Relaxed structures from a DFT study of an O vacancy near the interface of amorphous Al2O3 on β-Ga2O3(-201)

They can include metastable forms and reference structures, such as a clean host or a free molecule. Learned potentials proposed many of the starting structures, and made any amorphous part.

A periodic cell (Al48Ga60O161, charge +1, net moment 1 μB), relaxed in r2SCAN:
269
Lattice="10.5862 0 0 0.3246 10.5813 0 0 0 25.3893" pbc="T T T"
Al 0.531 9.995 0.032
Ga 1.78 4.376 0.201
Ga 9.969 2.347 0.313
Ga 3.774 6.715 0.272
Ga 6.085 8.777 0.286
Ga 7.946 0.23 0.479
O 3.46 4.922 0.768
O 5.533 7.032 0.826
O 1.12 2.778 0.921
O 0.445 5.57 1.055
O 7.707 9.176 1.104
O 4.801 9.99 1.122
O 9.689 0.555 1.176
O 3.931 1.948 1.224
O 6.247 4.064 1.16
O 8.423 6.172 1.177
O 6.704 1.492 1.252
O 2.663 7.752 1.274
O 10.545 8.551 1.322
O 1.912 10.488 1.295
O 8.864 3.435 1.39
Ga 4.378 3.828 2.076
Ga 6.533 5.93 2.058
Ga 2.119 1.696 2.175
Ga 1.092 7.214 2.225
Ga 8.773 8.075 2.237
Ga 3.241 9.329 2.211
Ga 5.098 0.854 2.447
Ga 7.321 2.95 2.496
Ga 9.444 4.989 2.479
Ga 0.326 10.171 2.636
O 2.817 3.265 3.139
O 4.984 5.366 3.116
O 7.182 7.422 3.173
O 3.355 0.438 3.296
O 5.549 2.573 3.333
O 9.947 6.759 3.265
O 0.688 1.163 3.44
O 7.714 4.683 3.36
O 2.127 6.077 3.415
O 4.342 8.228 3.42
O 1.552 8.887 3.407
O 9.331 9.513 3.471
O 6.504 10.301 3.503
O 8.379 1.805 3.587
O 10.579 3.962 3.55
Ga 3.831 6.541 3.973
Ga 6.034 8.584 4.038
Ga 1.712 4.403 4.06
Ga 7.84 0.148 4.168
Ga 10.059 2.308 4.158
Ga 9.788 6.909 5.147
Ga 3.219 0.555 5.157
Ga 5.406 2.677 5.201
Ga 7.591 4.797 5.22
Ga 1.415 8.984 5.257
O 4.926 0.984 5.711
O 7.109 3.104 5.742
O 9.302 5.226 5.718
O 0.888 7.304 5.733
O 3.104 9.46 5.748
O 4.246 3.87 5.935
O 1.523 4.514 5.926
O 6.432 5.99 5.942
O 3.696 6.634 5.87
O 8.631 8.082 5.945
O 5.892 8.74 5.909
O 7.713 0.287 6.002
O 2.081 1.742 5.961
O 9.898 2.414 5.998
O 10.819 10.196 5.974
Ga 4.876 5.404 6.949
Ga 0.527 1.157 6.993
Ga 8.127 2.049 7.021
Ga 2.701 3.276 6.974
Ga 10.313 4.163 6.991
Ga 1.923 6.253 6.96
Ga 7.077 7.512 6.967
Ga 4.121 8.376 6.952
Ga 9.257 9.612 6.991
Ga 6.276 10.506 6.982
O 9.335 0.792 8.006
O 6.565 1.466 8.008
O 0.935 2.918 7.996
O 8.751 3.593 8.012
O 3.123 5.038 7.986
O 0.37 5.681 8.001
O 5.296 7.14 7.978
O 2.547 7.8 7.957
O 7.479 9.245 7.993
O 4.737 9.913 7.986
O 1.559 0.078 8.217
O 3.739 2.206 8.204
O 5.91 4.334 8.208
O 8.104 6.436 8.213
O 10.289 8.536 8.216
Ga 3.255 0.524 8.767
Ga 5.417 2.662 8.794
Ga 7.593 4.776 8.809
Ga 9.795 6.863 8.797
Ga 1.399 8.975 8.777
Ga 5.168 7.248 9.847
Ga 9.194 0.904 9.864
Ga 0.785 3.041 9.857
Ga 2.975 5.147 9.857
Ga 7.346 9.357 9.857
O 0.304 1.353 10.412
O 2.486 3.464 10.406
O 4.667 5.581 10.434
O 6.858 7.678 10.427
O 9.036 9.801 10.42
O 3.115 0.635 10.627
O 8.031 2.101 10.634
O 10.203 4.231 10.629
O 3.996 8.433 10.613
O 1.249 9.086 10.636
O 6.178 10.562 10.61
O 5.287 2.765 10.657
O 7.463 4.886 10.675
O 1.815 6.331 10.658
O 9.659 6.983 10.663
Ga 1.341 0.27 11.63
Ga 6.471 1.514 11.643
Ga 4.631 9.974 11.621
Ga 3.518 2.398 11.663
Ga 8.656 3.645 11.657
Ga 5.684 4.516 11.706
Ga 0.246 5.754 11.683
Ga 7.876 6.617 11.714
Ga 2.445 7.863 11.654
Ga 10.072 8.724 11.668
O 1.972 1.795 12.648
O 10.693 10.273 12.637
O 4.713 1.147 12.715
O 6.908 3.273 12.732
O 4.114 3.943 12.67
O 6.308 6.051 12.71
O 8.514 8.158 12.674
O 2.859 9.596 12.668
O 7.496 0.431 12.849
O 9.691 2.57 12.847
O 9.092 5.391 12.778
O 0.664 7.515 12.782
O 5.657 8.901 12.842
O 1.275 4.665 12.854
O 3.44 6.835 12.947
Ga 9.198 0.885 13.348
Ga 0.804 2.987 13.394
Ga 2.945 5.139 13.446
Ga 7.345 9.332 13.415
Ga 5.139 7.255 13.462
Al 2.753 9.696 14.435
Al 4.631 1.167 14.513
Al 6.843 3.339 14.522
Al 9.091 5.453 14.601
Al 0.52 7.604 14.591
O 6.256 1.721 15.011
O 4.407 10.114 14.971
O 8.492 3.828 15.096
O 10.729 5.936 15.115
O 1.256 0.205 15.157
O 9.045 0.952 15.194
O 0.704 2.888 15.228
O 5.625 4.492 15.197
O 2.126 8.197 15.159
O 3.482 2.264 15.345
O 2.84 5.017 15.258
O 7.966 6.638 15.325
O 5.29 7.338 15.316
O 7.218 9.451 15.265
O 9.944 8.715 15.398
Al 6.385 6.027 15.916
Al 1.819 1.68 16.009
Al 7.268 0.622 16.108
Al 4.022 3.856 16.056
Al 9.599 2.679 16.21
Al 5.518 9.008 16.174
Al 10.461 10.31 16.167
Al 1.302 5.107 16.427
Al 8.407 8.262 16.426
Al 2.297 8.255 16.957
O 5.606 0.087 17.093
O 0.066 1.325 17.127
O 7.923 2.171 17.114
O 10.409 4.134 17.18
O 8.673 10.145 17.24
O 1.452 6.731 17.345
O 3.908 8.988 17.307
O 2.585 4.114 17.415
O 6.877 5.202 17.398
O 6.677 8.038 17.364
O 0.992 9.396 17.46
O 2.565 0.996 17.558
O 5.046 3.446 17.621
O 9.235 7.16 17.707
Al 4.042 0.091 17.916
Al 6.914 3.36 18.065
Al 1.035 0.373 18.28
Al 8.159 5.892 18.373
Al 3.773 4.056 18.667
Al 0.247 7.393 18.665
Al 7.714 0.517 18.798
Al 10.146 4.049 18.907
O 8.389 4.195 18.997
Al 6.544 8.207 19.133
O 6.531 1.915 19.214
O 4.248 5.534 19.528
O 10.582 5.714 19.535
O 1.997 7.821 19.633
O 4.305 0.341 19.694
O 7.404 6.737 19.747
O 7.444 9.6 19.72
O 0.413 2.799 19.812
O 1.111 0.092 19.949
O 9.06 0.647 19.896
O 4.843 8.156 19.868
O 10.212 8.536 19.931
O 3.461 2.914 19.994
Al 3.445 7.022 20.113
Al 5.104 1.966 20.286
Al 1.872 3.033 20.786
Al 4.366 9.603 20.822
Al 10.488 1.226 20.876
Al 1.15 9.041 20.86
Al 8.99 9.595 20.858
O 5.687 3.712 21.117
Al 5.032 5.311 21.204
Al 0.233 5.822 21.276
Al 7.913 6.506 21.423
O 1.546 4.626 21.572
O 3.644 6.293 21.818
O 2.886 9.296 21.777
O 1.553 1.766 21.906
O 9.153 5.251 21.854
O 10.561 10.207 21.917
O 5.407 1.429 21.979
O 0.834 7.309 22.008
O 8.56 8.034 21.955
O 6.241 6.345 22.064
O 5.517 9.28 22.134
O 9.483 2.207 22.215
O 8.137 10.529 22.36
Al 6.156 0.038 22.773
Al 5.718 3.036 22.785
Al 8.924 3.732 22.908
Al 2.719 4.993 22.907
Al 5.636 7.73 23.034
Al 9.283 0.66 23.224
O 7.224 3.722 23.504
Al 1.8 1.78 23.628
Al 3.098 9.39 23.563
Al 0.953 7.372 23.746
Al 8.683 8.348 23.698
O 2.262 3.493 23.938
O 3.084 0.525 24.069
O 4.227 8.049 24.128
O 7.001 8.001 24.119
O 2.09 6.076 24.211
O 0.292 1.075 24.323
O 9.851 7.066 24.254
O 1.531 8.95 24.265
O 5.3 2.437 24.406
O 9.815 4.17 24.395
O 9.466 9.773 24.431
O 6.182 10.494 24.514
O 8.305 1.709 24.671
Al 4.493 0.974 25.153
Al 6.856 2.894 25.197
Al 9.61 5.678 25.316

A periodic cell (Al48Ga60O161, charge +2), relaxed in r2SCAN:
269
Lattice="10.5862 0 0 0.3246 10.5813 0 0 0 25.3893" pbc="T T T"
Al 0.579 10.008 0.044
Ga 1.815 4.451 0.149
Ga 10.027 2.375 0.29
Ga 6.158 8.827 0.333
Ga 3.883 6.767 0.374
Ga 8.024 0.261 0.513
O 3.517 4.965 0.69
O 1.208 2.814 0.81
O 5.628 7.08 0.855
O 0.458 5.591 1.068
O 7.777 9.211 1.122
O 4.837 10.01 1.13
O 9.761 0.594 1.176
O 6.753 1.51 1.249
O 3.975 1.968 1.204
O 6.276 4.078 1.156
O 8.45 6.181 1.185
O 2.698 7.785 1.28
O 10.592 8.578 1.332
O 1.965 10.515 1.285
O 8.889 3.454 1.35
Ga 2.163 1.733 2.144
Ga 4.42 3.857 2.05
Ga 6.604 5.95 2.091
Ga 1.126 7.239 2.238
Ga 3.275 9.361 2.239
Ga 8.826 8.104 2.265
Ga 5.131 0.88 2.458
Ga 7.359 2.968 2.509
Ga 9.491 5.011 2.472
Ga 0.375 10.203 2.648
O 2.847 3.31 3.084
O 5.01 5.4 3.082
O 7.234 7.45 3.192
O 3.391 0.468 3.295
O 5.583 2.594 3.329
O 9.984 6.782 3.272
O 0.738 1.21 3.412
O 7.753 4.699 3.357
O 2.171 6.096 3.403
O 4.386 8.244 3.416
O 1.596 8.917 3.413
O 10.621 3.972 3.525
O 9.379 9.55 3.474
O 6.546 10.319 3.496
O 8.426 1.821 3.575
Ga 3.869 6.562 3.985
Ga 1.748 4.425 4.053
Ga 6.073 8.607 4.05
Ga 7.876 0.173 4.176
Ga 10.101 2.329 4.164
Ga 3.247 0.565 5.163
Ga 5.434 2.684 5.205
Ga 7.62 4.802 5.229
Ga 9.814 6.916 5.159
Ga 1.444 8.992 5.27
O 4.956 0.988 5.705
O 7.14 3.105 5.731
O 9.335 5.226 5.707
O 0.92 7.307 5.725
O 3.137 9.465 5.743
O 4.266 3.877 5.922
O 1.55 4.519 5.915
O 6.453 5.995 5.933
O 3.723 6.64 5.87
O 8.653 8.089 5.943
O 5.917 8.749 5.914
O 7.737 0.295 6.005
O 2.1 1.749 5.954
O 9.923 2.42 5.996
O 10.841 10.205 5.969
Ga 4.898 5.407 6.949
Ga 0.549 1.161 6.997
Ga 8.147 2.051 7.025
Ga 2.723 3.28 6.97
Ga 10.334 4.164 6.995
Ga 1.944 6.255 6.961
Ga 7.098 7.515 6.969
Ga 4.143 8.382 6.959
Ga 9.279 9.616 6.994
Ga 6.297 10.51 6.988
O 9.355 0.792 8.006
O 6.584 1.47 8.007
O 0.954 2.918 7.994
O 8.769 3.596 8.008
O 3.14 5.035 7.982
O 0.389 5.683 7.995
O 5.315 7.138 7.977
O 2.567 7.803 7.953
O 7.498 9.245 7.994
O 4.756 9.917 7.987
O 1.578 0.076 8.214
O 3.757 2.205 8.197
O 5.929 4.331 8.201
O 8.123 6.432 8.206
O 10.309 8.533 8.212
Ga 3.271 0.525 8.768
Ga 5.432 2.662 8.795
Ga 7.609 4.774 8.809
Ga 9.812 6.861 8.798
Ga 1.416 8.974 8.778
Ga 5.176 7.231 9.846
Ga 9.202 0.887 9.865
Ga 0.792 3.025 9.857
Ga 2.982 5.13 9.854
Ga 7.353 9.34 9.858
O 0.311 1.338 10.414
O 2.493 3.447 10.406
O 4.673 5.563 10.431
O 6.865 7.661 10.428
O 9.043 9.785 10.421
O 3.12 0.621 10.627
O 8.036 2.08 10.636
O 10.206 4.211 10.628
O 4 8.415 10.609
O 1.254 9.071 10.635
O 6.184 10.543 10.611
O 5.291 2.748 10.656
O 7.468 4.868 10.674
O 1.818 6.311 10.653
O 9.662 6.965 10.662
Ga 1.343 0.25 11.63
Ga 6.474 1.494 11.639
Ga 2.448 7.842 11.645
Ga 4.632 9.954 11.615
Ga 3.519 2.378 11.664
Ga 8.659 3.625 11.655
Ga 5.684 4.495 11.703
Ga 0.248 5.734 11.678
Ga 7.878 6.594 11.715
Ga 10.073 8.704 11.667
O 10.694 10.251 12.641
O 4.711 1.122 12.716
O 1.974 1.772 12.653
O 6.904 3.245 12.73
O 4.114 3.921 12.672
O 6.308 6.028 12.711
O 8.515 8.134 12.676
O 2.858 9.573 12.666
O 9.085 5.36 12.782
O 0.659 7.487 12.776
O 5.649 8.881 12.846
O 7.491 0.41 12.856
O 9.686 2.55 12.855
O 1.27 4.643 12.855
O 3.435 6.814 12.944
Ga 9.194 0.863 13.345
Ga 0.802 2.963 13.392
Ga 2.941 5.118 13.439
Ga 7.34 9.306 13.406
Ga 5.136 7.23 13.453
Al 2.741 9.659 14.428
Al 4.619 1.13 14.509
Al 6.825 3.3 14.513
Al 9.072 5.408 14.604
Al 0.503 7.566 14.579
O 6.241 1.685 15.023
O 4.391 10.08 14.987
O 8.467 3.78 15.116
O 10.71 5.899 15.116
O 2.113 8.157 15.149
O 1.242 0.158 15.167
O 9.028 0.925 15.198
O 0.695 2.849 15.23
O 5.609 4.455 15.188
O 3.467 2.224 15.341
O 2.824 4.983 15.254
O 7.948 6.598 15.326
O 5.273 7.302 15.313
O 7.199 9.414 15.263
O 9.928 8.675 15.391
Al 6.365 5.988 15.908
Al 1.81 1.639 16.002
Al 4.007 3.821 16.03
Al 7.253 0.572 16.101
Al 9.589 2.626 16.2
Al 5.502 8.966 16.17
Al 10.439 10.266 16.163
Al 1.278 5.064 16.413
Al 8.383 8.228 16.412
Al 2.285 8.206 16.937
O 5.598 0.045 17.119
O 0.046 1.273 17.128
O 7.892 2.084 17.171
O 10.371 4.09 17.168
O 8.66 10.092 17.233
O 1.436 6.691 17.341
O 3.892 8.937 17.321
O 2.549 4.075 17.414
O 6.853 5.166 17.398
O 6.648 7.997 17.366
O 0.971 9.33 17.471
O 2.551 0.953 17.558
O 5.022 3.409 17.597
O 9.194 7.138 17.702
Al 4.021 0.042 17.913
Al 6.878 3.327 18.054
Al 1.022 0.32 18.267
Al 8.139 5.855 18.372
Al 3.753 4.007 18.641
Al 10.799 7.381 18.619
Al 7.679 0.518 18.772
Al 10.101 4.004 18.887
O 8.347 4.153 19.003
Al 6.525 8.172 19.127
O 6.471 1.931 19.259
O 4.266 5.495 19.497
O 10.509 5.694 19.486
O 4.268 0.273 19.709
O 1.973 7.754 19.655
O 7.409 9.575 19.719
O 0.371 2.737 19.77
O 7.351 6.68 19.761
O 1.093 0.045 19.938
O 9.017 0.612 19.9
O 4.822 8.064 19.912
O 10.196 8.494 19.926
O 3.434 2.873 19.976
Al 3.408 6.944 20.101
Al 5.033 1.886 20.299
Al 1.825 2.988 20.728
Al 4.347 9.529 20.832
Al 8.975 9.566 20.835
Al 10.466 1.182 20.854
Al 1.134 9.004 20.857
Al 5.098 5.342 21.124
Al 10.749 5.843 21.213
O 5.477 3.697 21.323
Al 7.899 6.495 21.434
O 1.428 4.588 21.486
O 9.132 5.241 21.84
O 3.626 6.043 21.849
O 2.875 9.23 21.787
O 1.552 1.743 21.877
O 8.558 8.012 21.94
O 10.562 10.175 21.908
O 5.495 1.339 21.954
O 0.831 7.277 22
O 6.23 6.332 22.097
O 9.485 2.181 22.199
O 5.495 9.223 22.155
O 8.165 10.445 22.412
Al 5.909 2.871 22.791
Al 2.477 5.03 22.839
Al 6.5 10.526 22.783
Al 8.991 3.724 22.904
Al 5.656 7.709 23.093
Al 9.324 0.645 23.236
O 7.302 3.707 23.504
Al 1.858 1.78 23.592
Al 3.11 9.355 23.571
Al 0.89 7.392 23.744
Al 8.686 8.408 23.675
O 2.432 3.503 23.802
O 3.123 0.506 24.045
O 4.199 7.958 24.122
O 7.021 8.034 24.132
O 1.897 6.004 24.182
O 9.804 7.09 24.249
O 0.343 1.088 24.298
O 1.541 8.936 24.268
O 5.361 2.432 24.393
O 9.892 4.188 24.373
O 9.521 9.784 24.451
O 6.19 10.482 24.515
O 8.351 1.706 24.665
Al 4.521 0.97 25.151
Al 6.913 2.898 25.233
Al 9.629 5.693 25.316

A periodic cell (Al48Ga60O161, charge +2), relaxed in r2SCAN:
269
Lattice="10.5862 0 0 0.3246 10.5813 0 0 0 25.3893" pbc="T T T"
Al 0.432 9.917 0.041
Ga 5.901 8.663 0.071
Ga 7.805 0.114 0.424
Ga 9.854 2.208 0.359
Ga 1.653 4.234 0.45
Ga 3.643 6.549 0.376
O 5.423 6.903 0.727
O 3.35 4.758 0.885
O 7.583 9.019 0.943
O 1.004 2.614 1.004
O 0.344 5.48 1.08
O 4.738 9.939 1.073
O 9.565 0.443 1.165
O 6.624 1.424 1.225
O 3.872 1.885 1.237
O 6.175 3.995 1.173
O 8.324 6.104 1.196
O 8.765 3.379 1.337
O 2.567 7.683 1.306
O 10.474 8.478 1.311
O 1.823 10.399 1.295
Ga 6.435 5.866 2.029
Ga 4.32 3.713 2.149
Ga 2.056 1.576 2.231
Ga 8.65 8.011 2.179
Ga 3.19 9.261 2.182
Ga 1.008 7.186 2.31
Ga 5.037 0.767 2.422
Ga 7.251 2.888 2.502
Ga 9.362 4.937 2.51
Ga 10.817 10.087 2.64
O 4.918 5.303 3.123
O 7.085 7.356 3.136
O 2.737 3.16 3.187
O 3.292 0.354 3.29
O 5.49 2.499 3.338
O 9.873 6.706 3.266
O 7.657 4.609 3.366
O 2.064 5.997 3.424
O 4.274 8.16 3.399
O 1.464 8.821 3.424
O 9.215 9.436 3.422
O 0.602 1.06 3.461
O 10.517 3.884 3.531
O 6.447 10.23 3.471
O 8.321 1.739 3.565
Ga 3.768 6.479 3.986
Ga 5.963 8.522 4.025
Ga 1.643 4.329 4.085
Ga 7.768 0.088 4.162
Ga 9.994 2.239 4.165
Ga 3.18 0.514 5.161
Ga 5.368 2.636 5.213
Ga 7.551 4.757 5.227
Ga 9.744 6.876 5.152
Ga 1.372 8.948 5.275
O 4.891 0.939 5.698
O 7.074 3.062 5.736
O 9.268 5.187 5.709
O 0.848 7.263 5.734
O 3.067 9.419 5.741
O 4.213 3.842 5.929
O 1.48 4.478 5.937
O 6.399 5.962 5.934
O 3.658 6.6 5.872
O 8.596 8.058 5.939
O 5.854 8.707 5.896
O 7.677 0.256 5.992
O 2.048 1.713 5.954
O 9.862 2.383 5.998
O 10.778 10.169 5.97
Ga 4.847 5.38 6.947
Ga 0.497 1.132 6.992
Ga 8.1 2.023 7.021
Ga 2.672 3.248 6.976
Ga 10.285 4.139 6.995
Ga 1.893 6.228 6.967
Ga 7.045 7.487 6.96
Ga 4.093 8.351 6.953
Ga 9.225 9.587 6.99
Ga 6.247 10.48 6.979
O 9.314 0.774 8.003
O 6.538 1.444 7.999
O 0.915 2.897 7.994
O 8.724 3.572 8.008
O 3.104 5.02 7.983
O 0.343 5.657 8.005
O 5.278 7.125 7.972
O 2.52 7.779 7.955
O 7.458 9.229 7.985
O 4.71 9.892 7.978
O 1.54 0.061 8.212
O 3.722 2.189 8.197
O 5.893 4.319 8.199
O 8.085 6.422 8.203
O 10.269 8.521 8.213
Ga 3.235 0.508 8.763
Ga 5.4 2.649 8.787
Ga 7.574 4.764 8.802
Ga 9.774 6.848 8.793
Ga 1.379 8.96 8.775
Ga 5.183 7.264 9.841
Ga 7.36 9.368 9.848
Ga 9.209 0.914 9.859
Ga 0.799 3.052 9.854
Ga 2.991 5.161 9.853
O 0.316 1.367 10.415
O 2.5 3.479 10.405
O 4.682 5.597 10.429
O 6.873 7.693 10.422
O 9.048 9.814 10.417
O 5.874 0.001 10.594
O 3.126 0.656 10.623
O 8.056 2.122 10.625
O 5.306 2.786 10.648
O 10.226 4.249 10.628
O 4.013 8.459 10.598
O 1.26 9.103 10.633
O 7.483 4.903 10.668
O 1.837 6.351 10.652
O 9.671 6.994 10.659
Ga 1.364 0.296 11.63
Ga 6.496 1.537 11.62
Ga 8.681 3.667 11.647
Ga 2.468 7.89 11.64
Ga 4.653 9.997 11.603
Ga 3.542 2.425 11.658
Ga 5.714 4.542 11.697
Ga 0.269 5.777 11.671
Ga 7.905 6.639 11.706
Ga 10.096 8.747 11.66
O 10.719 10.296 12.641
O 4.755 1.184 12.693
O 1.996 1.825 12.655
O 6.955 3.309 12.724
O 4.146 3.971 12.662
O 6.34 6.08 12.701
O 8.545 8.18 12.669
O 2.889 9.632 12.662
O 7.525 0.469 12.837
O 9.129 5.419 12.788
O 0.695 7.542 12.772
O 5.685 8.937 12.829
O 9.72 2.61 12.854
O 1.304 4.706 12.855
O 3.474 6.879 12.931
Ga 9.227 0.922 13.333
Ga 0.832 3.029 13.39
Ga 2.982 5.182 13.418
Ga 5.175 7.287 13.444
Ga 7.378 9.365 13.383
Al 2.808 9.765 14.425
Al 4.708 1.225 14.482
Al 6.922 3.397 14.507
Al 9.162 5.499 14.606
Al 0.574 7.653 14.571
O 6.327 1.785 15.008
O 4.471 10.182 14.953
O 8.56 3.879 15.142
O 0.21 5.99 15.138
O 2.17 8.261 15.144
O 1.315 0.278 15.165
O 9.091 1.013 15.181
O 0.769 2.994 15.244
O 5.717 4.566 15.165
O 2.922 5.108 15.235
O 7.282 9.507 15.236
O 3.563 2.341 15.283
O 8.062 6.698 15.341
O 5.366 7.393 15.296
O 10.018 8.767 15.395
Al 6.467 6.094 15.903
Al 1.922 1.78 15.962
Al 4.11 3.932 15.991
Al 7.34 0.658 16.061
Al 5.595 9.059 16.135
Al 10.5 10.38 16.146
Al 9.683 2.768 16.264
Al 1.374 5.13 16.41
Al 8.488 8.324 16.419
Al 2.362 8.314 16.923
O 5.7 0.136 17.079
O 0.114 1.399 17.121
O 7.994 2.182 17.184
O 3.965 9.049 17.243
O 8.768 10.2 17.203
O 2.635 4.087 17.325
O 10.497 4.214 17.271
O 6.777 8.097 17.331
O 6.957 5.285 17.395
O 1.569 6.77 17.387
O 2.655 1.045 17.485
O 1.037 9.434 17.502
O 5.132 3.549 17.558
O 9.318 7.285 17.783
Al 4.123 0.136 17.868
Al 6.978 3.46 18.057
Al 1.133 0.462 18.194
Al 8.207 5.992 18.401
Al 3.805 4.05 18.587
Al 7.811 0.688 18.705
Al 0.384 7.444 18.667
Al 10.233 4.227 19.025
O 8.459 4.29 19.002
Al 6.64 8.309 19.092
O 6.598 2.042 19.241
O 4.077 5.525 19.549
O 4.39 0.36 19.64
O 2.083 8.038 19.644
O 7.613 9.677 19.65
O 10.582 5.901 19.658
O 4.912 8.283 19.659
O 9.165 0.76 19.842
O 3.543 2.766 19.765
O 7.386 6.805 19.778
O 1.172 0.343 19.881
O 0.556 3.071 20.007
Al 3.556 7.167 19.989
O 10.357 8.41 20.245
Al 5.154 1.967 20.269
Al 4.417 9.637 20.75
Al 2.165 3.019 20.817
Al 1.333 9.386 20.766
Al 9.091 9.773 20.777
Al 10.537 1.443 20.899
O 5.383 3.655 21.298
Al 4.528 5.21 21.322
Al 10.124 6.609 21.252
Al 7.586 6.287 21.468
O 2.841 4.427 21.704
O 8.923 5.151 21.735
O 3.84 6.875 21.745
O 2.905 9.511 21.755
O 5.583 1.292 21.916
O 10.651 10.322 21.853
O 1.579 1.86 21.963
O 8.728 7.625 21.989
O 5.563 9.182 21.98
O 9.437 2.19 22.225
O 6.023 6.064 22.152
O 8.204 10.32 22.307
O 0.856 6.398 22.413
Al 6.527 10.429 22.725
Al 5.82 2.843 22.776
Al 5.295 7.598 22.822
Al 8.872 3.743 22.867
Al 1.97 5.08 23.042
Al 9.277 0.614 23.227
O 7.208 3.634 23.521
Al 3.038 9.47 23.568
Al 1.686 1.819 23.701
Al 8.588 8.233 23.7
O 6.854 7.95 23.886
O 1.833 3.593 24.041
Al 0.924 7.291 23.994
O 2.994 0.596 24.106
O 4.226 8.254 24.146
O 1.45 8.94 24.188
O 0.21 1.029 24.338
O 9.727 4.179 24.347
O 5.22 2.429 24.38
O 2.257 6.181 24.414
O 9.793 7.05 24.389
O 9.43 9.681 24.372
O 6.153 10.476 24.451
O 8.225 1.595 24.642
Al 4.457 0.944 25.148
Al 6.804 2.846 25.214
Al 9.495 5.595 25.343
